Relaxed crystal structures

CuZnNiO3 (Cmcm), relaxed in r2SCAN+U:
{"group": "Cmcm", "cell": {"a": 4.125, "b": 13.368, "c": 4.122}, "sites": [["Cu", "4c", 0, 0.0858, 0.25], ["Zn", "4c", 0, 0.4136, 0.25], ["Ni", "4c", 0, 0.7498, 0.25], ["O", "4c", 0, 0.2543, 0.25], ["O", "4c", 0, 0.5843, 0.25], ["O", "4c", 0, 0.9093, 0.25]]}

CuZnNiO3 (Cm), relaxed in r2SCAN+U:
{"group": "Cm", "cell": {"a": 5.388, "b": 2.881, "c": 7.529, "beta": 98.32}, "sites": [["Cu", "2a", 0, 0, 0], ["Ni", "2a", 0.2999, 0, 0.3334], ["Zn", "2a", 0.6938, 0, 0.662], ["O", "2a", 0.5843, 0, 0.1781], ["O", "2a", 0.0023, 0, 0.4934], ["O", "2a", 0.4141, 0, 0.8215]]}

CuZnNiO3 (P21/c), relaxed in r2SCAN+U:
{"group": "P2_1/c", "cell": {"a": 3.116, "b": 9.346, "c": 8.318, "beta": 89.99}, "sites": [["Cu", "4e", 0.8394, 0.0895, 0.8778], ["Zn", "4e", 0.9342, 0.0987, 0.3724], ["Ni", "4e", 0.4066, 0.2521, 0.1259], ["O", "4e", 0.4583, 0.2669, 0.876], ["O", "4e", 0.9122, 0.1025, 0.1114], ["O", "4e", 0.9039, 0.1002, 0.6412]]}

CuZnNiO3 (P-1), relaxed in r2SCAN+U:
{"group": "P-1", "cell": {"a": 2.956, "b": 5.26, "c": 45.14, "alpha": 88.45, "beta": 89.89, "gamma": 90.04}, "sites": [["Cu", "2i", 0.4571, 0.0943, 0.0298], ["Cu", "2i", -0.0456, 0.594, 0.0297], ["Cu", "2i", -0.1563, 0.7825, 0.089], ["Cu", "2i", 0.3545, 0.2829, 0.0894], ["Cu", "2i", 0.1977, 0.4723, 0.1482], ["Cu", "2i", 0.66, 0.9712, 0.1477], ["Zn", "2i", 0.2517, 0.1426, 0.2036], ["Zn", "2i", 0.7734, 0.6513, 0.2036], ["Zn", "2i", 0.2555, 0.4558, 0.3117], ["Zn", "2i", 0.7558, 0.9561, 0.3117], ["Zn", "2i", 0.2525, 0.7676, 0.4196], ["Zn", "2i", 0.7525, 0.2676, 0.4196], ["Ni", "2i", 0.2588, 0.8013, 0.2578], ["Ni", "2i", 0.7555, 0.299, 0.2577], ["Ni", "2i", 0.2541, 0.1119, 0.3657], ["Ni", "2i", 0.7541, 0.6116, 0.3657], ["Ni", "2i", 0.2509, 0.4234, 0.4735], ["Ni", "2i", 0.7509, 0.9234, 0.4735], ["O", "2i", -0.0407, 0.2752, 0.0105], ["O", "2i", -0.0452, 0.9128, 0.049], ["O", "2i", -0.1428, 0.4625, 0.0699], ["O", "2i", 0.6933, 0.6463, 0.1279], ["O", "2i", -0.1488, 0.1005, 0.1088], ["O", "2i", 0.7047, 0.2932, 0.1709], ["O", "2i", 0.2929, 0.824, 0.1803], ["O", "2i", 0.7636, 0.9779, 0.2325], ["O", "2i", 0.2482, 0.4653, 0.2296], ["O", "2i", 0.7559, 0.6246, 0.2839], ["O", "2i", 0.2568, 0.127, 0.2847], ["O", "2i", 0.7551, 0.2864, 0.3392], ["O", "2i", 0.2549, 0.7853, 0.339], ["O", "2i", 0.7533, 0.9376, 0.3922], ["O", "2i", 0.2533, 0.4378, 0.3923], ["O", "2i", 0.7517, 0.5976, 0.447], ["O", "2i", 0.2517, 0.0975, 0.447], ["O", "2i", 0.75, 0.25, 0.5]]}

CuZnNiO3 (P-1), relaxed in r2SCAN+U:
{"group": "P-1", "cell": {"a": 3.002, "b": 5.267, "c": 47.329, "alpha": 87.7, "beta": 89.99, "gamma": 90.19}, "sites": [["Cu", "2i", 0.5003, 0.6012, 0.2151], ["Cu", "2i", 0.9791, 0.1035, 0.2094], ["Cu", "2i", 0.8624, 0.273, 0.2678], ["Cu", "2i", 0.3709, 0.7799, 0.2682], ["Cu", "2i", 0.2015, 0.9626, 0.3239], ["Cu", "2i", 0.6595, 0.4616, 0.3231], ["Zn", "2i", 0.5001, 0.1705, 0.022], ["Zn", "2i", 0.0009, 0.6584, 0.0411], ["Zn", "2i", 0.0004, 0.1422, 0.0834], ["Zn", "2i", 0.5009, 0.6334, 0.1017], ["Zn", "2i", 0.5009, 0.1215, 0.146], ["Zn", "2i", 0.002, 0.6102, 0.1607], ["Ni", "2i", 0.2431, 0.6263, 0.3749], ["Ni", "2i", 0.7589, 0.1329, 0.3747], ["Ni", "2i", 0.2515, 0.278, 0.4249], ["Ni", "2i", 0.7506, 0.7778, 0.4249], ["Ni", "2i", 0.2503, 0.9258, 0.475], ["Ni", "2i", 0.7503, 0.4261, 0.475], ["O", "2i", 0.5017, 0.7908, 0.0192], ["O", "2i", 0.0007, 0.2854, 0.0443], ["O", "2i", 0.0018, 0.7733, 0.0799], ["O", "2i", 0.5011, 0.2618, 0.1062], ["O", "2i", 0.5029, 0.7566, 0.1398], ["O", "2i", 0.0019, 0.2459, 0.1688], ["O", "2i", 1.0028, 0.7749, 0.1966], ["O", "2i", 0.9983, 0.4036, 0.2304], ["O", "2i", 0.8748, 0.9589, 0.2492], ["O", "2i", 0.8654, 0.5933, 0.2863], ["O", "2i", 0.6942, 0.1351, 0.3045], ["O", "2i", 0.7167, 0.7854, 0.3463], ["O", "2i", 0.2779, 0.3127, 0.3529], ["O", "2i", 0.7531, 0.4561, 0.4006], ["O", "2i", 0.2486, 0.9504, 0.3991], ["O", "2i", 0.7505, 0.1014, 0.4498], ["O", "2i", 0.2508, 0.6024, 0.4501], ["O", "2i", 0.75, 0.7502, 0.5001]]}

CuZnNiO3 (C2), relaxed in r2SCAN+U:
{"group": "C2", "cell": {"a": 5.047, "b": 3.051, "c": 14.953, "beta": 94.23}, "sites": [["Cu", "4c", 0.2933, 0, 0.0859], ["Ni", "4c", 0.949, 0.8388, 0.2526], ["Zn", "4c", 0.6509, 0.8391, 0.4166], ["O", "2a", 0, 0.1914, 0], ["O", "4c", 0.5907, 0.8186, 0.1746], ["O", "4c", 0.3027, 0.8397, 0.3334], ["O", "2b", 0, 0.8388, 0.5]]}

CuZnNiO3 (Cm), relaxed in r2SCAN+U:
{"group": "Cm", "cell": {"a": 5.47, "b": 2.942, "c": 31.191, "beta": 92.01}, "sites": [["Cu", "2a", 0, 0, 0], ["Cu", "2a", 0.0872, 0, 0.313], ["Cu", "2a", 0.1965, 0, 0.4799], ["Cu", "2a", 0.5423, 0, 0.1565], ["Zn", "2a", 0.534, 0, 0.5647], ["Zn", "2a", 0.5581, 0, 0.7413], ["Zn", "2a", 0.8656, 0, 0.653], ["Zn", "2a", 0.9012, 0, 0.8297], ["Ni", "2a", 0.2399, 0, 0.9208], ["Ni", "2a", 0.3179, 0, 0.2348], ["Ni", "2a", 0.7669, 0, 0.0781], ["Ni", "2a", 0.8534, 0, 0.3921], ["O", "2a", -0.0037, 0, 0.1984], ["O", "2a", 0.0884, 0, 0.1146], ["O", "2a", 0.1841, 0, 0.4228], ["O", "2a", 0.2071, 0, 0.5387], ["O", "2a", 0.4444, 0, 0.0418], ["O", "2a", 0.5563, 0, 0.9592], ["O", "2a", 0.5385, 0, 0.6263], ["O", "2a", 0.5346, 0, 0.3542], ["O", "2a", 0.5741, 0, 0.8027], ["O", "2a", 0.6401, 0, 0.2712], ["O", "2a", 0.8744, 0, 0.7145], ["O", "2a", 0.9101, 0, 0.8907]]}
